Relaxed crystal structures

AgAu5Se3 (P63/mcm), relaxed in r2SCAN+rVV10:
{"group": "P6_3/mcm", "cell": {"a": 7.635, "c": 7.486}, "sites": [["Ag", "2b", 0, 0, 0], ["Au", "4c", "1/3", "2/3", 0.25], ["Au", "6f", 0.5, 0, 0], ["Se", "6g", 0.2822, 0, 0.25]]}

AgAu5Se3 (P-3m1), relaxed in r2SCAN+rVV10:
{"group": "P-3m1", "cell": {"a": 6.227, "c": 12.758}, "sites": [["Au", "1a", 0, 0, 0], ["Ag", "2d", "1/3", "2/3", 0.6655], ["Au", "3e", 0.5, 0, 0], ["Au", "6i", 0.1687, 0.8313, 0.3266], ["Se", "2c", 0, 0, 0.1999], ["Se", "2d", "1/3", "2/3", 0.8712], ["Se", "2d", "1/3", "2/3", 0.4576]]}

AgAu5Se3 (P21/m), relaxed in r2SCAN+rVV10:
{"group": "P2_1/m", "cell": {"a": 6.287, "b": 3.709, "c": 65.928, "beta": 91.71}, "sites": [["Au", "2e", 0.1282, 0.25, 0.0115], ["Au", "2e", 0.6287, 0.25, 0.011], ["Ag", "2e", 0.3855, 0.75, 0.0336], ["Au", "2e", 0.8842, 0.75, 0.0338], ["Au", "2e", 0.1416, 0.25, 0.0562], ["Au", "2e", 0.6412, 0.25, 0.0559], ["Au", "2e", 0.3981, 0.75, 0.0785], ["Ag", "2e", 0.8977, 0.75, 0.0786], ["Au", "2e", 0.1414, 0.25, 0.101], ["Au", "2e", 0.663, 0.25, 0.1009], ["Ag", "2e", 0.4246, 0.75, 0.1218], ["Ag", "2e", 0.8865, 0.75, 0.1256], ["Au", "2e", 0.4106, 0.75, 0.1678], ["Au", "2e", 0.8743, 0.25, 0.1621], ["Se", "2e", 0.2225, 0.25, 0.1471], ["Se", "2e", 0.596, 0.25, 0.1868], ["Au", "2e", 0.244, 0.25, 0.2261], ["Au", "2e", 0.7422, 0.75, 0.2262], ["Se", "2e", 0.0651, 0.75, 0.2066], ["Se", "2e", 0.4211, 0.75, 0.2458], ["Au", "2e", 0.0765, 0.75, 0.2866], ["Au", "2e", 0.576, 0.25, 0.2864], ["Se", "2e", 0.8985, 0.25, 0.267], ["Se", "2e", 0.255, 0.25, 0.3061], ["Au", "2e", 0.9117, 0.25, 0.3475], ["Au", "2e", 0.4113, 0.75, 0.3474], ["Se", "2e", 0.7334, 0.75, 0.3279], ["Se", "2e", 0.0898, 0.75, 0.367], ["Au", "2e", 0.7468, 0.75, 0.4085], ["Au", "2e", 0.2467, 0.25, 0.4084], ["Se", "2e", 0.5687, 0.25, 0.3889], ["Se", "2e", 0.9251, 0.25, 0.428], ["Au", "2e", 0.5823, 0.25, 0.4695], ["Au", "2e", 0.0822, 0.75, 0.4695], ["Se", "2e", 0.4041, 0.75, 0.45], ["Se", "2e", 0.7605, 0.75, 0.489]]}

AuSe (C2/m), no spin, relaxed in r2SCAN+rVV10:
{"group": "C2/m", "cell": {"a": 8.332, "b": 3.685, "c": 6.346, "beta": 105.82}, "sites": [["Au", "2a", 0, 0, 0], ["Au", "2d", 0, 0.5, 0.5], ["Se", "4i", 0.1594, 0.5, 0.2312]]}

AgAu5Se3 (C2/m), relaxed in r2SCAN+rVV10:
{"group": "C2/m", "cell": {"a": 9.113, "b": 3.72, "c": 93.791, "beta": 90.04}, "sites": [["Au", "2a", 0, 0, 0], ["Au", "4i", 0.4111, 0, 0.0309], ["Au", "4i", 0.2332, 0, 0.0928], ["Au", "4i", 1.0552, 0, 0.1546], ["Au", "4i", 0.8769, 0, 0.2165], ["Au", "4i", 0.6977, 0, 0.2783], ["Au", "4i", 0.5168, 0, 0.3398], ["Au", "4i", 0.8222, 0, 0.0619], ["Au", "4i", 0.6443, 0, 0.1237], ["Au", "4i", 0.4662, 0, 0.1855], ["Au", "4i", 0.2877, 0, 0.2474], ["Au", "4i", 1.1079, 0, 0.3092], ["Se", "4i", 0.7982, 0, 0.0168], ["Se", "4i", 0.024, 0, 0.045], ["Se", "4i", 0.6203, 0, 0.0787], ["Se", "4i", 0.8461, 0, 0.1069], ["Se", "4i", 0.4423, 0, 0.1405], ["Se", "4i", 0.6681, 0, 0.1687], ["Se", "4i", 0.2641, 0, 0.2024], ["Se", "4i", 0.4898, 0, 0.2306], ["Se", "4i", 1.0852, 0, 0.2641], ["Se", "4i", 0.3104, 0, 0.2924], ["Se", "4i", 0.9033, 0, 0.3257], ["Se", "4i", 1.1345, 0, 0.3536], ["Au", "4i", 0.9396, 0, 0.3728], ["Ag", "4i", 0.2372, 0, 0.382], ["Au", "4i", 0.5379, 0, 0.3936], ["Au", "4i", 0.8311, 0, 0.4031], ["Ag", "4i", 0.1288, 0, 0.4147], ["Au", "4i", 0.4244, 0, 0.425], ["Au", "4i", 0.7219, 0, 0.4357], ["Ag", "4i", 1.0182, 0, 0.4465], ["Au", "4i", 0.3144, 0, 0.4572], ["Au", "4i", 0.6103, 0, 0.468], ["Ag", "4i", 0.9066, 0, 0.4785], ["Au", "4i", 0.2029, 0, 0.4894], ["Au", "2d", 0.5, 0, 0.5]]}

AgAu5Se3 (Imma), relaxed in r2SCAN+rVV10:
{"group": "Imma", "cell": {"a": 7.398, "b": 7.589, "c": 13.6}, "sites": [["Ag", "4a", 0, 0, 0], ["Au", "8h", 0, 0.0009, 0.3324], ["Au", "4c", 0.25, 0.25, 0.25], ["Au", "8i", 0.2491, 0.25, 0.5832], ["Se", "4e", 0, 0.25, 0.1285], ["Se", "4e", 0, 0.25, 0.458], ["Se", "4e", 0, 0.25, 0.7931]]}

AgAu5Se3 (P-1), relaxed in r2SCAN+rVV10:
{"group": "P-1", "cell": {"a": 7.402, "b": 12.209, "c": 4.53, "alpha": 71.47, "beta": 89.57, "gamma": 83.42}, "sites": [["Au", "1a", 0, 0, 0], ["Au", "1d", 0.5, 0, 0], ["Se", "2i", 0.25, -0.0025, 0.3879], ["Au", "2i", 0.7177, 0.1665, 0.0903], ["Au", "2i", 0.2234, 0.1622, 0.6265], ["Se", "2i", 0.1922, 0.3265, 0.8667], ["Se", "2i", 0.6857, 0.3344, 0.5844], ["Au", "2i", 0.9415, 0.3202, 0.2378], ["Au", "2i", 0.444, 0.3275, 0.2203], ["Ag", "2i", 0.8379, 0.5074, 0.6917]]}

Au2Se (I41/amd), no spin, relaxed in r2SCAN+rVV10:
{"group": "I4_1/amd", "origin": 2, "cell": {"a": 7.474, "c": 4.527}, "sites": [["Au", "8c", 0, 0, 0], ["Se", "4b", 0, 0.25, 0.375]]}

AgAu5Se3 (C2/c), relaxed in r2SCAN+rVV10:
{"group": "C2/c", "cell": {"a": 10.603, "b": 10.603, "c": 8.525, "beta": 127.26}, "sites": [["Ag", "4c", 0.25, 0.25, 0], ["Au", "4a", 0, 0, 0], ["Au", "8f", 0.0841, 0.2494, 0.166], ["Au", "8f", 0.1666, 0.499, 0.3362], ["Se", "4e", 0, 0.8798, 0.25], ["Se", "8f", 0.1646, 0.3718, 0.5865]]}

AgAu5Se3 (C2/c), relaxed in r2SCAN+rVV10:
{"group": "C2/c", "cell": {"a": 22.716, "b": 7.621, "c": 9.032, "beta": 101.47}, "sites": [["Ag", "8f", 0.0829, 0.2475, 0.1662], ["Au", "4a", 0, 0, 0], ["Au", "4c", 0.25, 0.25, 0], ["Au", "4d", 0.25, 0.25, 0.5], ["Au", "4e", 0, 0.4867, 0.25], ["Au", "8f", 0.0836, 0.2516, 0.6672], ["Au", "8f", 0.1671, 0.0061, 0.0893], ["Au", "8f", 0.1667, 0.4923, 0.328], ["Se", "8f", 0.0841, 0.0156, 0.8628], ["Se", "8f", 0.0838, 0.4867, 0.4721], ["Se", "8f", 0.2498, 0.4994, 0.1831]]}
